Relaxed structures: P-3m1 SiTe2(0001) on P-3m1 PtS2(0001)

12 cells of SiTe2(0001) on 13 of PtS2(0001), with [1-100] along [7-5-20]; the film is strained by −2.2% and −2.2% in the plane and +2.3% along its normal. The learned potential PET-MAD placed the film on the substrate, for up to three pairs of terminations. DFT then relaxed up to 6 Å on each side of the interface, with the rest of the substrate held and the rest of the film rigid, and the same atoms of each slab alone.

The strained slab of P-3m1 SiTe2(0001) alone (24 Si and 48 Te atoms), relaxed in r2SCAN+rVV10:
72
Lattice="-3.5561 12.3188 0 -8.8903 -9.2391 0 0 0 23.04" pbc="T T F"
Te -8.457 -8.7 6.448
Te -7.567 -5.107 6.449
Te -4.011 -4.08 6.449
Te -10.234 -2.54 6.449
Te -6.679 -1.514 6.447
Te -3.124 -0.487 6.448
Te -9.347 1.052 6.447
Te -5.791 2.078 6.449
Te -2.235 3.105 6.449
Te -8.457 4.645 6.449
Te -4.901 5.671 6.449
Te -4.011 9.266 6.449
Si -9.074 -6.641 8.076
Si -5.517 -5.614 8.076
Si -8.184 -3.047 8.076
Si -4.63 -2.021 8.076
Si -1.074 -0.994 8.076
Si -10.852 -0.482 8.076
Si -7.297 0.543 8.076
Si -3.741 1.571 8.076
Si -9.963 3.11 8.076
Si -6.407 4.137 8.076
Si -2.85 5.165 8.076
Si -5.517 7.731 8.076
Te -7.016 -7.151 9.706
Te -9.683 -4.583 9.707
Te -6.127 -3.558 9.708
Te -2.572 -2.531 9.706
Te -8.795 -0.992 9.708
Te -5.24 0.035 9.707
Te -1.683 1.063 9.707
Te -11.463 1.575 9.707
Te -7.906 2.601 9.706
Te -4.349 3.628 9.707
Te -7.015 6.194 9.707
Te -3.46 7.221 9.708
Te -8.518 -8.697 13.214
Te -7.629 -5.105 13.214
Te -4.073 -4.078 13.214
Te -10.296 -2.538 13.214
Te -6.74 -1.512 13.214
Te -3.184 -0.485 13.214
Te -9.407 1.055 13.214
Te -5.851 2.081 13.214
Te -2.295 3.108 13.214
Te -8.518 4.648 13.214
Te -4.962 5.674 13.214
Te -4.073 9.267 13.214
Si -9.117 -6.649 14.868
Si -5.561 -5.623 14.868
Si -8.229 -3.056 14.868
Si -4.672 -2.03 14.868
Si -1.116 -1.003 14.868
Si -10.896 -0.49 14.868
Si -7.34 0.537 14.868
Si -3.783 1.563 14.868
Si -10.007 3.103 14.868
Si -6.45 4.13 14.868
Si -2.894 5.156 14.868
Si -5.561 7.723 14.868
Te -7.04 -7.161 16.507
Te -9.708 -4.595 16.507
Te -6.151 -3.568 16.507
Te -2.595 -2.542 16.507
Te -8.818 -1.002 16.507
Te -5.262 0.025 16.507
Te -1.706 1.051 16.507
Te -11.486 1.564 16.507
Te -7.929 2.591 16.507
Te -4.373 3.618 16.507
Te -7.04 6.184 16.507
Te -3.484 7.21 16.507
